Relaxed surfaces of Pd3LiH4 (Pbam)

Miller indices refer to the conventional cell with roughly a = 7.5 Å, b = 6.0 Å, c = 3.1 Å. A slab's termination, or an adsorbate's site, needn't be the most stable one. Unless it was free, the lattice is the bulk crystal's, which may come from another functional.

A (021) slab (40 H, 10 Li and 30 Pd atoms), relaxed in r2SCAN:
80
Lattice="7.5349 0 0 0 8.6773 0 0 0 23.7405" pbc="T T F"
H 3.763 2.74 7.05
H 0.005 7.079 7.05
H 5.793 0.591 7.213
H 5.509 4.93 7.213
Li 7.448 4.2 7.479
Li 3.854 8.539 7.479
Pd 7.485 0.233 7.583
Pd 3.817 4.572 7.583
H 0.36 1.99 7.744
Pd 2.103 2.324 7.687
H 2.084 4.144 7.693
H 3.407 6.329 7.744
Pd 1.664 6.662 7.687
H 1.684 8.483 7.693
Pd 5.255 2.154 7.798
Pd 6.048 6.493 7.798
H 5.746 2.611 9.505
H 5.556 6.95 9.505
Pd 1.991 0.181 9.602
H 7.466 0.409 9.586
Pd 1.777 4.52 9.602
H 3.836 4.748 9.586
Pd 0.009 2.273 9.687
Pd 3.759 6.612 9.687
Pd 5.726 0.06 9.771
Li 3.711 2.262 9.816
Pd 5.577 4.399 9.771
Li 0.056 6.601 9.816
H 0.035 4.255 9.904
H 3.732 8.594 9.904
H 1.746 1.869 10.165
H 2.021 6.207 10.165
H 5.506 0.534 11.477
H 5.796 4.873 11.477
H 7.524 2.528 11.661
H 3.779 6.866 11.661
Li 0 0.193 11.87
Pd 3.767 0.193 11.87
Pd 5.722 2.301 11.879
Pd 1.955 2.423 11.862
Pd 0 4.531 11.87
Li 3.767 4.531 11.87
Pd 5.58 6.64 11.879
Pd 1.813 6.762 11.862
H 3.756 2.196 12.079
H 0.011 6.535 12.079
H 1.739 4.19 12.263
H 2.029 8.529 12.263
H 5.514 2.855 13.576
H 5.789 7.194 13.576
H 3.803 0.469 13.836
H 7.5 4.807 13.836
Li 7.479 2.462 13.925
Li 3.823 6.8 13.925
Pd 1.809 0.325 13.969
Pd 1.958 4.664 13.969
Pd 5.544 0.204 14.139
Pd 3.776 2.451 14.053
Pd 5.758 4.543 14.139
Pd 7.526 6.789 14.053
H 1.979 2.113 14.236
H 3.699 4.315 14.154
H 1.789 6.452 14.236
H 0.069 8.654 14.154
Pd 1.487 2.57 15.943
Pd 2.28 6.908 15.943
H 5.851 0.58 16.047
H 4.128 2.734 15.997
H 5.451 4.919 16.047
H 7.175 7.072 15.997
Pd 5.871 2.4 16.054
Pd 5.432 6.739 16.054
Pd 0.049 0.152 16.158
Pd 3.718 4.49 16.158
Li 3.68 0.524 16.261
Li 0.087 4.862 16.261
H 2.026 4.133 16.528
H 1.742 8.471 16.528
H 7.53 1.984 16.69
H 3.772 6.323 16.69

A (110) slab (24 H, 6 Li and 18 Pd atoms), relaxed in r2SCAN with the first 16 atoms held:
48
Lattice="3.1353 0 0 0 9.6307 0 0 0 27.8237" pbc="T T F"
H 1.568 4.061 11.833
H 1.568 8.847 11.856
H 0 6.517 12.155
Pd 1.568 7.245 12.69
Pd 0 0 12.81
Pd 0 4.815 12.81
Pd 1.568 2.386 12.931
H 0 3.113 13.465
H 1.568 0.783 13.764
H 1.568 5.57 13.787
H 0 8.611 14.322
Li 0 1.868 15.156
Pd 1.568 4.398 15.162
Li 0 6.683 15.156
Pd 1.568 8.969 15.151
H 0 4.755 15.991
H 1.568 0.344 7.39
H 1.568 5.098 7.416
H 0 2.831 7.474
Pd 0 1.092 8.081
Pd 1.568 3.481 8.135
Pd 0 5.89 8.162
Pd 1.568 8.321 8.159
H 0 8.943 8.573
H 1.568 6.706 8.848
H 1.568 1.894 9.04
H 0 4.831 9.666
Li 0 7.803 10.395
Pd 1.568 0.672 10.465
Li 0 2.93 10.474
Pd 1.568 5.188 10.488
H 0 1.011 11.275
H 1.568 7.774 16.518
H 1.568 2.922 16.594
H 0 0.608 16.911
Pd 1.568 1.293 17.433
Pd 0 3.687 17.471
Pd 0 8.496 17.475
Pd 1.568 6.06 17.666
H 0 6.818 18.216
H 1.568 9.324 18.434
H 1.568 4.458 18.475
Pd 1.568 3.073 19.698
Li 0 5.39 19.835
Pd 1.568 8.16 19.779
Li 0 0.758 20.018
H 0 2.818 20.507
H 0 8.296 20.64

A (201) slab (40 H, 10 Li and 30 Pd atoms), relaxed in r2SCAN with the first 24 atoms held:
80
Lattice="5.998 0 0 0 9.8028 0 0 0 26.3058" pbc="T T F"
H 1.234 0.988 11.936
H 0.548 3.343 11.856
H 1.765 5.89 11.936
H 2.451 8.244 11.856
H 4.764 1.017 11.96
H 3.547 3.564 12.04
H 4.233 5.918 11.96
H 5.45 8.466 12.04
Pd 4.418 2.38 13.094
Pd 4.579 7.281 13.094
Pd 0 0 13.153
Li 2.999 0 13.153
Pd 1.419 2.521 13.212
Li 0 4.901 13.153
Pd 2.999 4.901 13.153
Pd 1.58 7.423 13.212
H 0.548 1.337 14.266
H 1.765 3.884 14.346
H 2.451 6.238 14.266
H 1.234 8.786 14.346
H 4.233 3.913 14.37
H 4.764 8.814 14.37
H 3.547 1.559 14.45
H 5.45 6.46 14.45
H 4.214 0.042 7.404
H 4.783 4.943 7.404
H 5.959 2.291 7.651
H 3.038 7.192 7.651
Li 3.128 3.9 8.041
Li 5.869 8.801 8.041
Pd 0.001 4.002 8.296
Pd 2.998 8.903 8.296
Pd 4.53 1.458 8.457
Pd 1.493 1.593 8.518
Pd 4.467 6.36 8.457
Pd 1.506 6.494 8.518
H 2.961 0.76 9.028
H 0.038 5.661 9.028
H 1.414 3.29 9.151
H 1.585 8.191 9.151
H 4.679 2.797 9.647
H 4.318 7.698 9.647
H 0.029 0.321 9.914
H 2.97 5.222 9.914
Li 2.953 1.961 10.739
Pd 4.431 4.313 10.682
Pd 1.519 4.405 10.702
Li 0.046 6.862 10.739
Pd 4.566 9.215 10.682
Pd 1.48 9.307 10.702
Pd 5.975 1.939 10.838
Pd 3.022 6.84 10.838
Pd 2.976 2.962 15.468
Pd 0.023 7.864 15.468
Pd 4.518 0.496 15.604
Pd 1.432 0.588 15.624
Li 5.952 2.941 15.567
Pd 4.479 5.397 15.604
Pd 1.567 5.49 15.624
Li 3.045 7.842 15.567
H 3.028 4.581 16.392
H 5.969 9.482 16.392
H 1.68 2.105 16.659
H 1.319 7.006 16.659
H 4.413 1.612 17.155
H 4.584 6.513 17.155
H 5.96 4.142 17.277
H 3.037 9.043 17.277
Pd 4.492 3.308 17.787
Pd 1.531 3.443 17.848
Pd 4.505 8.21 17.787
Pd 1.468 8.345 17.848
Pd 3 0.899 18.009
Pd 5.997 5.801 18.009
Li 0.129 1.002 18.265
Li 2.87 5.903 18.265
H 2.96 2.611 18.655
H 0.039 7.512 18.655
H 1.215 4.86 18.902
H 1.784 9.761 18.902

A (010) slab (32 H, 8 Li and 24 Pd atoms), relaxed in r2SCAN:
64
Lattice="6.2705 0 0 0 7.5349 0 0 0 26.276" pbc="T T F"
Li 0 7.507 7.417
H 0 2.075 7.643
Pd 0 3.861 7.724
H 3.135 5.608 7.718
H 0 5.589 7.769
H 1.658 3.76 8.29
H 4.613 3.76 8.29
Pd 1.485 1.845 8.726
Pd 4.786 1.845 8.726
Pd 1.722 5.708 8.686
Pd 4.549 5.708 8.686
H 1.59 0.047 8.95
H 4.68 0.047 8.95
H 3.135 1.791 9.271
H 3.135 5.775 9.959
Li 3.135 3.642 10.065
Pd 3.135 0.117 10.211
Pd 0 7.439 10.206
Li 0 3.735 10.259
H 0 5.777 10.97
H 1.61 0.021 11.36
H 4.661 0.021 11.36
Pd 1.676 5.58 11.585
Pd 4.594 5.58 11.585
Pd 1.466 1.797 11.756
Pd 4.805 1.797 11.756
H 1.537 3.828 11.908
H 4.734 3.828 11.908
H 3.135 2.09 12.268
H 0 1.988 12.873
Pd 0 3.842 13.117
Li 0 7.369 13.088
Li 3.135 0.166 13.188
Pd 3.135 3.693 13.159
H 3.135 5.547 13.403
H 0 5.445 14.009
H 1.599 3.707 14.368
H 4.672 3.707 14.368
Pd 1.67 5.737 14.52
Pd 4.601 5.737 14.52
Pd 1.459 1.955 14.691
Pd 4.811 1.955 14.691
H 1.525 7.514 14.916
H 4.745 7.514 14.916
H 3.135 1.758 15.306
Li 3.135 3.8 16.017
Pd 3.135 0.096 16.07
Pd 0 7.418 16.065
Li 0 3.893 16.211
H 0 1.76 16.317
H 0 5.744 17.005
H 1.545 7.488 17.326
H 4.726 7.488 17.326
Pd 1.413 1.827 17.59
Pd 4.857 1.827 17.59
Pd 1.651 5.69 17.55
Pd 4.62 5.69 17.55
H 1.478 3.774 17.986
H 4.793 3.774 17.986
H 3.135 1.946 18.507
H 0 1.927 18.558
Pd 3.135 3.674 18.552
H 3.135 5.459 18.634
Li 3.135 0.028 18.859

A (120) slab (64 H, 16 Li and 48 Pd atoms), relaxed in r2SCAN:
128
Lattice="6.2705 0 0 0 16.2196 0 0 0 25.4257" pbc="T T F"
H 0 1.826 7.128
Li 0 8.342 7.345
H 3.135 10.899 7.291
H 0 10.672 7.407
Pd 0 0.176 7.728
H 1.497 4.148 7.653
H 4.773 4.148 7.653
H 1.684 0.564 7.924
H 4.586 0.564 7.924
Pd 1.555 2.4 7.888
Pd 4.715 2.4 7.888
Pd 1.632 10.347 8.044
Pd 4.639 10.347 8.044
H 0 14.628 8.059
Li 3.135 12.591 8.311
H 3.135 14.601 8.266
H 0 6.463 8.376
H 3.135 6.523 8.447
H 3.135 2.788 8.509
Pd 3.135 4.673 8.547
Li 0 12.466 8.469
Pd 0 4.639 8.651
H 1.615 8.721 8.903
H 4.655 8.721 8.903
Pd 1.589 14.66 9.058
Pd 4.682 14.66 9.058
Pd 1.556 6.97 9.194
Pd 4.715 6.97 9.194
Li 3.135 0.767 9.411
H 1.536 5.104 9.649
H 4.734 5.104 9.649
Li 0 1.392 9.917
Pd 0 9.234 9.997
H 1.716 13.236 10.016
H 4.554 13.236 10.016
Pd 3.135 9.132 10.083
Pd 1.654 3.497 10.675
Pd 4.616 3.497 10.675
Pd 1.631 11.477 10.696
Pd 4.64 11.477 10.696
H 0 7.703 11.004
H 1.561 9.708 11.089
H 4.709 9.708 11.089
H 0 12.013 11.149
H 0 15.649 11.069
H 3.135 15.72 11.122
Pd 3.135 13.881 11.229
H 0 3.506 11.302
Pd 0 13.845 11.297
Li 0 5.594 11.4
Li 3.135 5.763 11.352
H 3.135 7.844 11.362
H 1.623 1.791 11.562
H 4.648 1.791 11.562
H 3.135 12.057 11.557
H 3.135 3.668 11.697
Pd 1.554 0.013 11.797
Pd 4.717 0.013 11.797
Pd 1.48 7.867 12.05
Pd 4.791 7.867 12.05
H 1.582 14.268 12.342
H 4.689 14.268 12.342
Pd 0 2.246 12.658
Li 3.135 10.216 12.741
Li 0 10.44 12.685
Pd 3.135 2.19 12.768
H 1.554 6.388 13.084
H 4.717 6.388 13.084
Pd 1.656 12.789 13.376
Pd 4.615 12.789 13.376
Pd 1.582 4.423 13.629
Pd 4.689 4.423 13.629
H 0 0.768 13.729
H 1.513 2.645 13.864
H 4.758 2.645 13.864
H 0 8.599 13.869
Li 3.135 15.061 14.026
H 3.135 0.93 14.124
Pd 3.135 6.811 14.129
H 0 12.812 14.063
Li 0 14.893 14.074
Pd 0 6.775 14.197
H 0 4.936 14.303
H 3.135 8.643 14.277
H 1.574 10.948 14.337
H 4.696 10.948 14.337
H 3.135 5.007 14.356
H 3.135 12.952 14.422
Pd 1.504 9.179 14.729
Pd 4.766 9.179 14.729
Pd 1.481 0.939 14.751
Pd 4.79 0.939 14.751
Pd 0 11.523 15.343
H 1.419 7.419 15.409
H 4.851 7.419 15.409
Pd 3.135 11.422 15.428
Li 3.135 3.044 15.508
H 1.599 15.552 15.777
H 4.672 15.552 15.777
Li 0 3.669 16.015
Pd 1.579 13.686 16.231
Pd 4.691 13.686 16.231
Pd 1.547 5.995 16.368
Pd 4.724 5.995 16.368
H 1.52 11.935 16.522
H 4.75 11.935 16.522
Pd 3.135 16.016 16.775
H 0 1.648 16.916
Pd 0 15.983 16.878
Li 3.135 8.19 16.956
H 0 14.133 16.978
H 3.135 14.193 17.05
Li 0 8.065 17.115
H 0 6.055 17.159
H 3.135 6.028 17.367
Pd 1.504 10.309 17.381
Pd 4.767 10.309 17.381
Pd 1.58 2.036 17.537
Pd 4.69 2.036 17.537
H 1.451 3.872 17.502
H 4.819 3.872 17.502
Pd 3.135 4.261 17.698
H 1.638 0.288 17.772
H 4.632 0.288 17.772
H 3.135 9.983 18.018
H 0 9.757 18.135
Li 3.135 12.314 18.081
H 3.135 2.61 18.298
